Relaxed structures from a DFT study of interstitial C at the coincidence interface of Al3Sc(111) with Ti-terminated TiN(111)

They can include metastable forms and reference structures, such as a clean host or a free molecule. Learned potentials proposed many of the starting structures, and made any amorphous part.

A periodic cell (Al54CN36Sc18Ti48), relaxed in r2SCAN with the first 36 atoms held:
157
Lattice="8.6688 5.0049 0 -8.6688 5.0049 0 0 0 23.9776" pbc="T T T"
N -1.446 0.846 19.349
N 1.444 0.838 19.344
N -2.883 3.336 19.349
N -0.008 3.336 19.349
N 2.896 3.336 19.349
N 5.771 3.336 19.349
N -1.446 5.843 19.344
N 4.334 5.843 19.344
N -4.335 5.851 19.349
N 1.444 5.851 19.349
N 0.007 8.341 19.349
N 2.882 8.341 19.349
Ti 0.006 0.008 20.512
Ti 1.444 2.498 20.512
Ti -5.787 5.013 20.512
Ti -2.884 5.012 20.512
Ti -0.008 5.012 20.512
Ti 2.896 5.012 20.512
Ti 5.772 5.012 20.512
Ti -1.446 7.503 20.512
Ti 4.334 7.503 20.512
Ti -1.446 2.506 20.576
Ti 4.334 2.506 20.576
Ti 1.444 7.511 20.576
Al 0.046 1.645 22.808
Al 2.842 1.645 22.808
Al -7.225 4.228 22.808
Al -1.446 4.228 22.808
Al 4.334 4.228 22.808
Al -2.844 6.65 22.808
Al -0.047 6.65 22.808
Al 5.732 6.65 22.808
Al 2.936 6.65 22.808
Sc -4.335 4.174 23
Sc 1.444 4.174 23
Sc 7.223 4.174 23
Al 0.019 0.017 1.287
Sc -1.445 2.507 1.273
Al 1.445 2.483 1.288
Sc 4.335 2.508 1.27
Al -5.798 5.021 1.288
Al -2.871 5.022 1.287
Al -0.019 5.021 1.288
Al 2.909 5.023 1.287
Al 5.759 5.022 1.287
Al -1.445 7.489 1.288
Sc 1.445 7.512 1.273
Al 4.334 7.49 1.29
Sc 1.442 0.839 3.635
Sc -1.445 5.844 3.635
Al 1.444 5.85 3.65
Sc 4.334 5.846 3.634
Al -4.335 5.851 3.647
Al -1.446 0.845 3.651
Al -5.785 3.341 3.653
Al -2.886 3.341 3.653
Al -0.006 3.339 3.654
Al 2.895 3.338 3.651
Al 5.772 3.338 3.652
Al 0.004 8.344 3.654
Al -2.882 1.684 6.002
Al -0.009 1.679 6.006
Al 2.894 1.678 5.993
Al -7.225 4.176 6.009
Sc -4.337 4.184 6.018
Al -1.447 4.176 6.009
Sc 1.442 4.179 6.019
Al 4.333 4.172 5.996
Sc 7.223 4.178 6.019
Al -2.898 6.683 5.993
Al 0.005 6.684 6.005
Al 2.879 6.689 6.003
Al 1.443 2.515 8.344
Al -4.337 2.551 8.349
Al -1.448 7.52 8.344
Sc -1.44 2.514 8.395
Al -5.767 5 8.372
Al -2.908 4.999 8.372
Al 0.012 5.005 8.373
Al 2.856 4.998 8.361
Al 5.807 4.998 8.36
Al 8.65 5.004 8.374
Sc -4.338 7.5 8.354
Sc 1.434 7.519 8.395
Sc 1.452 0.855 10.649
Sc -1.456 5.86 10.649
Sc 4.332 5.876 10.577
Al -1.416 0.823 10.836
Al 2.841 3.337 10.793
Al 1.411 5.827 10.836
Al -2.845 8.341 10.795
Al -5.732 3.39 10.86
Al -2.942 3.389 10.859
Al 0.045 3.38 10.864
Al -4.338 5.809 10.85
Al -0.049 8.384 10.863
C 4.332 4.155 11.826
Ti -1.456 2.505 13.097
Ti 1.452 7.51 13.097
Ti -4.335 2.529 13.177
Ti 1.436 2.51 13.175
Ti 4.333 2.522 13.152
Ti -5.777 5.017 13.165
Ti -2.894 5.018 13.165
Ti 0.024 5.003 13.158
Ti 2.917 4.988 13.164
Ti 5.748 4.987 13.164
Ti 8.642 5.002 13.158
Ti -1.439 7.515 13.175
N -2.893 1.679 14.332
N -0.016 1.676 14.318
N -4.336 4.183 14.326
N -1.442 4.169 14.317
N 1.446 4.169 14.348
N 7.221 4.168 14.348
N 0.013 6.681 14.318
N 2.891 6.684 14.332
N 1.44 9.174 14.317
N 2.88 1.677 14.35
N 4.333 4.165 14.442
N -2.883 6.682 14.351
Ti 1.434 0.831 15.557
Ti -0.011 3.335 15.562
Ti 2.87 3.335 15.591
Ti -5.78 3.351 15.56
Ti -2.891 3.351 15.56
Ti -4.335 5.843 15.564
Ti -1.435 5.837 15.558
Ti 1.45 5.84 15.553
Ti 7.217 5.84 15.553
Ti 4.333 5.859 15.584
Ti -2.872 8.34 15.59
Ti 0.008 8.34 15.563
N -4.335 2.512 16.841
N -1.448 2.506 16.84
N 1.438 2.504 16.845
N -5.781 5.01 16.841
N -2.889 5.01 16.841
N 0.003 5.006 16.84
N 2.886 5.012 16.846
N 5.78 5.012 16.846
N 8.663 5.006 16.84
N -1.44 7.509 16.845
N 1.446 7.511 16.84
N 4.333 2.503 16.851
Ti -2.89 1.673 18.12
Ti 0.003 1.673 18.115
Ti 2.886 1.668 18.121
Ti -7.226 4.178 18.118
Ti -4.336 4.172 18.12
Ti -1.446 4.177 18.118
Ti 1.441 4.177 18.123
Ti 4.333 4.177 18.123
Ti 7.225 4.177 18.123
Ti -2.888 6.673 18.12
Ti -0.005 6.678 18.116
Ti 2.888 6.678 18.12

A periodic cell (Al54CN36Sc18Ti48), relaxed in r2SCAN with the first 36 atoms held:
157
Lattice="8.6688 5.0049 0 -8.6688 5.0049 0 0 0 23.9776" pbc="T T T"
N -1.446 0.846 19.349
N 1.444 0.838 19.344
N -2.883 3.336 19.349
N -0.008 3.336 19.349
N 2.896 3.336 19.349
N 5.771 3.336 19.349
N -1.446 5.843 19.344
N 4.334 5.843 19.344
N -4.335 5.851 19.349
N 1.444 5.851 19.349
N 0.007 8.341 19.349
N 2.882 8.341 19.349
Ti 0.006 0.008 20.512
Ti 1.444 2.498 20.512
Ti -5.787 5.013 20.512
Ti -2.884 5.012 20.512
Ti -0.008 5.012 20.512
Ti 2.896 5.012 20.512
Ti 5.772 5.012 20.512
Ti -1.446 7.503 20.512
Ti 4.334 7.503 20.512
Ti -1.446 2.506 20.576
Ti 4.334 2.506 20.576
Ti 1.444 7.511 20.576
Al 0.046 1.645 22.808
Al 2.842 1.645 22.808
Al -7.225 4.228 22.808
Al -1.446 4.228 22.808
Al 4.334 4.228 22.808
Al -2.844 6.65 22.808
Al -0.047 6.65 22.808
Al 5.732 6.65 22.808
Al 2.936 6.65 22.808
Sc -4.335 4.174 23
Sc 1.444 4.174 23
Sc 7.223 4.174 23
Al 0.029 0.019 1.288
Sc -1.436 2.511 1.275
Al 1.454 2.487 1.291
Sc 4.342 2.513 1.276
Al -5.787 5.024 1.293
Al -2.864 5.028 1.288
Al -0.011 5.026 1.291
Al 2.914 5.024 1.287
Al 5.769 5.025 1.289
Al -1.437 7.495 1.292
Sc 1.455 7.515 1.276
Al 4.343 7.493 1.288
Sc -7.203 5.844 3.636
Sc -1.435 5.864 3.635
Sc 4.343 5.85 3.632
Al -1.429 0.85 3.653
Al -5.767 3.345 3.663
Al 0.008 3.349 3.653
Al 2.904 3.345 3.661
Al -2.873 3.353 3.652
Al 5.787 3.353 3.663
Al -4.32 5.862 3.66
Al 1.454 5.856 3.66
Al 0.021 8.352 3.66
Al -2.863 1.69 5.965
Al 0.036 1.675 5.976
Al 2.918 1.689 6.02
Al -7.191 4.169 6.02
Sc -4.309 4.19 6.043
Al -1.427 4.213 5.976
Sc 1.448 4.18 6.035
Al 4.34 4.207 6.026
Sc 7.247 4.196 6.042
Al -2.882 6.714 6.02
Al 0.027 6.699 6.02
Al 2.918 6.673 6.027
Sc -1.349 2.567 8.321
Al -4.318 2.544 8.387
Al 1.492 2.539 8.396
Sc 4.35 2.533 8.42
Al -8.63 4.998 8.367
Al -5.725 5.008 8.424
Al 0.047 5.042 8.395
Al 2.851 4.99 8.377
Al 5.812 5.008 8.386
Al -2.884 5.052 8.367
Sc 1.473 7.52 8.418
Al -1.423 7.567 8.425
C -2.886 1.675 9.499
Sc 1.413 0.836 10.672
Sc -1.466 5.819 10.671
Sc 4.253 5.799 10.703
Al -2.923 3.267 10.859
Al 2.814 3.334 10.878
Al -5.748 3.377 10.893
Al 0.038 3.366 10.893
Al -4.347 5.765 10.856
Al 1.398 5.786 10.879
Al 7.141 5.856 10.86
Al -2.847 8.358 10.891
Al -0.077 8.379 10.855
Ti -1.435 2.514 13.136
Ti 4.329 2.502 13.101
Ti 1.437 7.511 13.101
Ti -4.344 2.51 13.174
Ti 1.444 2.509 13.177
Ti -5.781 5.008 13.175
Ti -2.902 5.005 13.17
Ti 0 5.01 13.177
Ti 2.867 4.997 13.185
Ti 5.777 5 13.174
Ti 8.659 5.002 13.169
Ti -1.447 7.511 13.174
N -2.886 1.675 14.333
N -0.007 1.671 14.337
N 2.894 1.675 14.338
N -4.342 4.174 14.337
N -1.45 4.171 14.336
N 1.437 4.172 14.345
N 4.329 4.163 14.334
N 7.218 4.17 14.337
N -2.901 6.676 14.333
N 0.003 6.682 14.338
N 2.876 6.68 14.335
N 1.437 9.172 14.333
Ti 1.439 0.837 15.563
Ti -5.782 3.338 15.565
Ti -2.898 3.342 15.566
Ti -0.003 3.339 15.57
Ti 2.885 3.339 15.568
Ti 5.776 3.34 15.565
Ti -4.336 5.84 15.565
Ti -1.449 5.839 15.563
Ti 1.441 5.84 15.567
Ti 4.333 5.842 15.563
Ti 7.221 5.836 15.565
Ti -0.004 8.346 15.566
N -0.003 0.003 16.844
N -4.338 2.506 16.842
N -1.448 2.505 16.843
N 1.443 2.506 16.845
N 4.332 2.505 16.844
N -5.781 5.008 16.843
N -2.892 5.008 16.845
N -0.002 5.008 16.845
N 2.887 5.008 16.843
N 5.776 5.008 16.843
N -1.447 7.511 16.843
N 1.442 7.511 16.844
Ti -2.894 1.671 18.118
Ti 0 1.671 18.119
Ti 2.886 1.671 18.119
Ti -7.226 4.177 18.119
Ti -4.336 4.174 18.121
Ti -1.447 4.177 18.12
Ti 1.443 4.175 18.123
Ti 4.333 4.176 18.119
Ti 7.222 4.175 18.121
Ti -2.889 6.676 18.118
Ti -0.004 6.676 18.119
Ti 2.89 6.677 18.118

A periodic cell (Al54CN36Sc18Ti48), relaxed in r2SCAN with the first 36 atoms held:
157
Lattice="8.6688 5.0049 0 -8.6688 5.0049 0 0 0 23.9776" pbc="T T T"
N -1.446 0.846 19.349
N 1.444 0.838 19.344
N -2.883 3.336 19.349
N -0.008 3.336 19.349
N 2.896 3.336 19.349
N 5.771 3.336 19.349
N -1.446 5.843 19.344
N 4.334 5.843 19.344
N -4.335 5.851 19.349
N 1.444 5.851 19.349
N 0.007 8.341 19.349
N 2.882 8.341 19.349
Ti 0.006 0.008 20.512
Ti 1.444 2.498 20.512
Ti -5.787 5.013 20.512
Ti -2.884 5.012 20.512
Ti -0.008 5.012 20.512
Ti 2.896 5.012 20.512
Ti 5.772 5.012 20.512
Ti -1.446 7.503 20.512
Ti 4.334 7.503 20.512
Ti -1.446 2.506 20.576
Ti 4.334 2.506 20.576
Ti 1.444 7.511 20.576
Al 0.046 1.645 22.808
Al 2.842 1.645 22.808
Al -7.225 4.228 22.808
Al -1.446 4.228 22.808
Al 4.334 4.228 22.808
Al -2.844 6.65 22.808
Al -0.047 6.65 22.808
Al 5.732 6.65 22.808
Al 2.936 6.65 22.808
Sc -4.335 4.174 23
Sc 1.444 4.174 23
Sc 7.223 4.174 23
Al 0.019 0.016 1.29
Sc -1.444 2.506 1.277
Al 1.444 2.484 1.291
Sc 4.334 2.506 1.277
Al -5.799 5.02 1.291
Al -2.871 5.021 1.29
Al -0.017 5.019 1.292
Al 2.907 5.02 1.291
Al 5.76 5.02 1.291
Al -1.445 7.487 1.29
Sc 1.445 7.511 1.277
Al 4.334 7.487 1.29
Sc 1.443 0.84 3.639
Sc -1.445 5.843 3.639
Sc 4.332 5.843 3.64
Al -1.447 0.845 3.657
Al -5.785 3.339 3.659
Al -2.887 3.339 3.657
Al -0.006 3.34 3.659
Al 2.893 3.339 3.659
Al 5.773 3.339 3.658
Al -4.335 5.85 3.657
Al 1.444 5.849 3.658
Al 0.003 8.344 3.657
Al -2.884 1.679 6.007
Al -0.009 1.674 6.011
Al 2.894 1.674 6.01
Sc -4.337 4.178 6.029
Al -1.449 4.171 6.01
Sc 1.443 4.177 6.026
Al 4.335 4.171 6.011
Sc 7.221 4.177 6.028
Al -2.9 6.684 6.007
Al 0.001 6.684 6.01
Al 2.885 6.685 6.011
Al 1.443 9.173 6.008
Al -4.331 2.536 8.37
Sc -1.444 2.512 8.399
Al 1.441 2.506 8.355
Sc 4.327 2.511 8.399
Al -5.764 4.994 8.369
Al -2.917 5.003 8.37
Al -0.007 5.014 8.353
Al 2.891 5.013 8.354
Al 5.801 5.003 8.37
Al 8.647 4.993 8.37
Al -1.453 7.542 8.371
Sc 1.442 7.509 8.398
Sc -7.227 5.797 10.636
Sc -1.489 5.869 10.635
Sc 4.374 5.869 10.636
Al -0.049 3.313 10.772
Al 2.935 3.313 10.772
Al 1.443 5.901 10.769
Al -5.728 3.371 10.861
Al -2.943 3.376 10.86
Al 5.827 3.376 10.86
Al -4.34 5.784 10.86
Al 7.224 5.784 10.859
Al -0.056 8.375 10.86
C 1.443 4.179 11.769
Ti -1.458 2.501 13.121
Ti -4.325 7.506 13.121
Ti 1.443 7.526 13.121
Ti -0.009 0.02 13.164
Ti 1.443 2.548 13.157
Ti -5.773 5.025 13.164
Ti -2.882 4.996 13.164
Ti 0.034 4.99 13.158
Ti 2.853 4.991 13.157
Ti 5.769 4.995 13.164
Ti -1.429 7.512 13.164
Ti 4.316 7.512 13.164
N -2.893 1.672 14.322
N -0.014 1.683 14.339
N 2.901 1.683 14.338
N -7.226 4.178 14.322
N -4.335 4.175 14.324
N -1.444 4.159 14.339
N 4.331 4.16 14.338
N 7.223 4.175 14.324
N -2.889 6.677 14.322
N 0.013 6.684 14.339
N 2.873 6.684 14.339
N 1.444 4.176 14.429
Ti 1.444 0.848 15.552
Ti -2.902 3.337 15.563
Ti -0.016 3.332 15.583
Ti 2.904 3.332 15.584
Ti -5.777 3.352 15.562
Ti -4.327 5.835 15.562
Ti -1.437 5.838 15.552
Ti 4.325 5.838 15.552
Ti 7.216 5.835 15.562
Ti 1.444 5.86 15.583
Ti -2.88 8.342 15.563
Ti -0.004 8.356 15.563
N -0.001 0.006 16.839
N -4.338 2.506 16.839
N -1.45 2.504 16.843
N 1.443 2.505 16.844
N 4.338 2.504 16.843
N -5.78 5.011 16.838
N -2.889 5.007 16.838
N -0.002 5.01 16.844
N 2.89 5.01 16.844
N 5.777 5.008 16.838
N -1.444 7.511 16.839
N 1.444 7.517 16.843
Ti -2.891 1.673 18.116
Ti 0.001 1.668 18.119
Ti 2.886 1.668 18.119
Ti -7.225 4.175 18.116
Ti -4.335 4.175 18.122
Ti -1.448 4.179 18.119
Ti 1.444 4.176 18.123
Ti 4.335 4.179 18.12
Ti 7.223 4.175 18.122
Ti -2.891 6.678 18.115
Ti -0.006 6.678 18.12
Ti 2.893 6.678 18.119

A periodic cell (Al54CN36Sc18Ti48), relaxed in r2SCAN with the first 36 atoms held:
157
Lattice="8.6688 5.0049 0 -8.6688 5.0049 0 0 0 23.9776" pbc="T T T"
N -1.446 0.846 19.349
N 1.444 0.838 19.344
N -2.883 3.336 19.349
N -0.008 3.336 19.349
N 2.896 3.336 19.349
N 5.771 3.336 19.349
N -1.446 5.843 19.344
N 4.334 5.843 19.344
N -4.335 5.851 19.349
N 1.444 5.851 19.349
N 0.007 8.341 19.349
N 2.882 8.341 19.349
Ti 0.006 0.008 20.512
Ti 1.444 2.498 20.512
Ti -5.787 5.013 20.512
Ti -2.884 5.012 20.512
Ti -0.008 5.012 20.512
Ti 2.896 5.012 20.512
Ti 5.772 5.012 20.512
Ti -1.446 7.503 20.512
Ti 4.334 7.503 20.512
Ti -1.446 2.506 20.576
Ti 4.334 2.506 20.576
Ti 1.444 7.511 20.576
Al 0.046 1.645 22.808
Al 2.842 1.645 22.808
Al -7.225 4.228 22.808
Al -1.446 4.228 22.808
Al 4.334 4.228 22.808
Al -2.844 6.65 22.808
Al -0.047 6.65 22.808
Al 5.732 6.65 22.808
Al 2.936 6.65 22.808
Sc -4.335 4.174 23
Sc 1.444 4.174 23
Sc 7.223 4.174 23
Al 0.019 0.016 1.294
Sc -1.444 2.506 1.289
Al 1.444 2.482 1.293
Sc 4.335 2.506 1.279
Al -5.796 5.019 1.293
Al -2.871 5.02 1.294
Al -0.018 5.019 1.294
Al 2.907 5.02 1.292
Al 5.761 5.02 1.295
Al -1.445 7.488 1.292
Sc 1.446 7.511 1.279
Al 4.335 7.487 1.293
Sc 1.445 0.838 3.641
Sc -1.446 5.844 3.641
Sc 4.333 5.843 3.641
Al -1.445 0.849 3.673
Al -5.782 3.338 3.663
Al -2.881 3.336 3.674
Al -0.01 3.336 3.674
Al 2.891 3.338 3.662
Al 5.775 3.342 3.662
Al -4.333 5.847 3.662
Al 1.441 5.847 3.662
Al 0.003 8.347 3.662
Al -2.88 1.682 6.035
Al -0.014 1.681 6.036
Al 2.886 1.674 6.017
Al -7.227 4.178 6.018
Sc -4.345 4.182 6.036
Al -1.446 4.163 6.035
Sc 1.452 4.182 6.036
Al 4.334 4.179 6.017
Al -2.891 6.677 6.016
Al -0.002 6.676 6.017
Al 2.89 6.68 6.018
Sc -1.447 9.173 6.036
Al -4.362 2.531 8.38
Al 1.467 2.531 8.38
Sc 4.331 2.51 8.384
Al -5.772 5.005 8.39
Al -2.92 5.023 8.379
Al 0.025 5.024 8.379
Al 2.876 5.005 8.391
Al 5.78 4.982 8.378
Al -1.447 7.53 8.392
Sc 1.442 7.516 8.384
Al -0.006 9.986 8.379
Sc -1.447 2.51 8.604
Sc 1.424 0.852 10.667
Sc -1.447 5.824 10.667
Sc 4.351 5.856 10.667
C -1.446 2.509 10.765
Al -5.79 3.375 10.869
Al 2.897 3.373 10.868
Al -3.134 3.483 10.883
Al 0.242 3.484 10.883
Al 7.221 5.565 10.882
Al -4.369 5.838 10.868
Al 1.474 5.839 10.868
Al -2.87 8.325 10.869
Al -0.024 8.324 10.868
Ti -1.446 2.507 12.914
Ti 4.333 2.508 13.118
Ti 1.443 7.513 13.117
Ti 1.464 2.514 13.189
Ti -5.771 5.004 13.17
Ti -2.906 5.025 13.189
Ti 0.014 5.025 13.188
Ti 2.879 5.005 13.169
Ti 5.773 4.989 13.189
Ti -1.446 7.522 13.169
Ti 4.313 7.519 13.19
Ti 0.003 9.993 13.189
N -2.882 1.678 14.307
N -0.009 1.677 14.307
N 2.897 1.675 14.344
N -4.335 4.175 14.345
N -1.446 4.165 14.306
N 1.444 4.176 14.345
N 4.33 4.167 14.344
N 7.223 4.175 14.344
N -2.897 6.685 14.344
N 0.005 6.685 14.344
N 2.879 6.679 14.345
N 1.447 9.172 14.344
Ti -1.445 0.848 15.543
Ti -2.883 3.336 15.544
Ti -0.008 3.336 15.543
Ti -5.778 3.343 15.572
Ti 2.887 3.343 15.573
Ti 5.782 3.341 15.572
Ti -7.215 5.837 15.566
Ti -4.336 5.84 15.572
Ti 1.445 5.84 15.571
Ti 4.324 5.837 15.566
Ti -1.445 5.854 15.566
Ti -0.004 8.346 15.572
N -0.003 0.007 16.839
N -4.332 2.507 16.839
N -1.446 2.507 16.835
N 1.44 2.507 16.839
N 4.334 2.507 16.848
N -5.779 5.008 16.846
N -2.889 5.006 16.839
N -0.002 5.006 16.839
N 2.888 5.009 16.846
N 5.78 5.012 16.839
N -1.446 7.513 16.846
N 1.444 7.512 16.849
Ti -2.89 1.673 18.114
Ti -0.002 1.673 18.114
Ti 2.885 1.671 18.119
Ti -7.225 4.179 18.12
Ti -4.336 4.175 18.119
Ti -1.446 4.175 18.114
Ti 1.444 4.175 18.119
Ti 4.332 4.178 18.119
Ti 7.223 4.175 18.119
Ti -2.887 6.677 18.118
Ti -0.004 6.676 18.119
Ti 2.892 6.675 18.119

A periodic cell (Al54CN36Sc18Ti48), relaxed in r2SCAN with the first 36 atoms held:
157
Lattice="8.6688 5.0049 0 -8.6688 5.0049 0 0 0 23.9776" pbc="T T T"
N -1.446 0.846 19.349
N 1.444 0.838 19.344
N -2.883 3.336 19.349
N -0.008 3.336 19.349
N 2.896 3.336 19.349
N 5.771 3.336 19.349
N -1.446 5.843 19.344
N 4.334 5.843 19.344
N -4.335 5.851 19.349
N 1.444 5.851 19.349
N 0.007 8.341 19.349
N 2.882 8.341 19.349
Ti 0.006 0.008 20.512
Ti 1.444 2.498 20.512
Ti -5.787 5.013 20.512
Ti -2.884 5.012 20.512
Ti -0.008 5.012 20.512
Ti 2.896 5.012 20.512
Ti 5.772 5.012 20.512
Ti -1.446 7.503 20.512
Ti 4.334 7.503 20.512
Ti -1.446 2.506 20.576
Ti 4.334 2.506 20.576
Ti 1.444 7.511 20.576
Al 0.046 1.645 22.808
Al 2.842 1.645 22.808
Al -7.225 4.228 22.808
Al -1.446 4.228 22.808
Al 4.334 4.228 22.808
Al -2.844 6.65 22.808
Al -0.047 6.65 22.808
Al 5.732 6.65 22.808
Al 2.936 6.65 22.808
Sc -4.335 4.174 23
Sc 1.444 4.174 23
Sc 7.223 4.174 23
Al 0.019 0.016 1.29
Sc -1.445 2.507 1.277
Al 1.444 2.482 1.29
Sc 4.334 2.506 1.277
Al -5.796 5.019 1.292
Al -2.873 5.02 1.291
Al -0.02 5.02 1.291
Al 2.909 5.021 1.29
Al 5.76 5.021 1.291
Al -1.445 7.487 1.29
Sc 1.445 7.511 1.277
Al 4.333 7.489 1.291
Sc 1.445 0.839 3.639
Sc -1.447 5.843 3.64
Sc 4.333 5.845 3.639
Al -1.446 0.845 3.657
Al -5.785 3.34 3.659
Al -2.887 3.339 3.659
Al -0.006 3.339 3.658
Al 2.892 3.34 3.657
Al 5.774 3.34 3.659
Al -4.336 5.849 3.658
Al 1.443 5.85 3.657
Al 0.003 8.344 3.657
Al -2.885 1.675 6.01
Al -0.01 1.68 6.007
Al 2.891 1.68 6.01
Sc -4.337 4.178 6.027
Al -1.444 4.172 6.011
Sc 1.442 4.178 6.028
Al 4.332 4.169 6.008
Sc 7.222 4.178 6.029
Al -2.894 6.686 6.011
Al 0.006 6.684 6.007
Al 2.881 6.68 6.011
Al 1.44 9.177 6.01
Al -4.338 2.507 8.355
Sc -1.452 2.511 8.399
Al 1.437 2.537 8.37
Sc 4.332 2.505 8.398
Al -5.786 5.014 8.353
Al -2.888 5.013 8.354
Al 0.022 5.004 8.37
Al 2.868 4.994 8.37
Al 5.794 4.995 8.369
Al 8.641 5.003 8.37
Al -1.441 7.542 8.37
Sc 1.446 7.517 8.399
Sc 1.4 0.864 10.635
Sc 4.332 5.797 10.636
Sc -1.405 5.87 10.636
Al -2.844 3.314 10.772
Al -4.336 5.901 10.769
Al 2.841 8.319 10.772
Al 0.048 3.376 10.861
Al 2.834 3.37 10.86
Al 5.831 3.371 10.861
Al 1.444 5.784 10.859
Al 7.218 5.785 10.86
Al -0.053 8.381 10.86
C -4.336 4.178 11.769
Ti -1.435 2.501 13.122
Ti 4.332 2.521 13.121
Ti 1.432 7.506 13.12
Ti -4.336 2.548 13.157
Ti 1.46 2.507 13.165
Ti -5.746 4.99 13.158
Ti -2.926 4.991 13.157
Ti -0.01 4.996 13.164
Ti 2.88 5.025 13.164
Ti 5.786 5.025 13.164
Ti -1.463 7.512 13.164
Ti 0.007 10.001 13.164
N -2.879 1.683 14.339
N 0.001 1.672 14.322
N 2.903 1.679 14.339
N -1.449 4.16 14.338
N 1.444 4.175 14.324
N 4.333 4.178 14.322
N 7.223 4.175 14.324
N -2.906 6.684 14.339
N -0.004 6.677 14.322
N 2.875 6.688 14.339
N 1.446 9.164 14.339
N -4.336 4.176 14.429
Ti -1.437 0.83 15.562
Ti -2.876 3.332 15.584
Ti 0.01 3.337 15.563
Ti 2.885 3.351 15.563
Ti 5.782 3.352 15.562
Ti -7.217 5.838 15.552
Ti -1.455 5.838 15.552
Ti 1.436 5.835 15.562
Ti -4.335 5.861 15.583
Ti 4.334 5.853 15.552
Ti -0.012 8.342 15.563
Ti 2.874 8.337 15.583
N 0.001 0.003 16.839
N -4.336 2.505 16.844
N -1.441 2.504 16.843
N 1.446 2.506 16.839
N 4.333 2.512 16.843
N -5.782 5.01 16.844
N -2.89 5.01 16.844
N -0.003 5.008 16.839
N 2.888 5.012 16.839
N 5.779 5.011 16.838
N -1.448 7.511 16.839
N 1.439 7.509 16.843
Ti -0.001 1.673 18.115
Ti 2.883 1.673 18.119
Ti -7.227 4.179 18.119
Ti -4.336 4.175 18.123
Ti -1.444 4.179 18.12
Ti 1.443 4.175 18.122
Ti 4.333 4.175 18.116
Ti 7.223 4.175 18.123
Ti -2.886 6.678 18.118
Ti -0.001 6.678 18.116
Ti 2.891 6.673 18.119
Ti 5.776 6.673 18.119
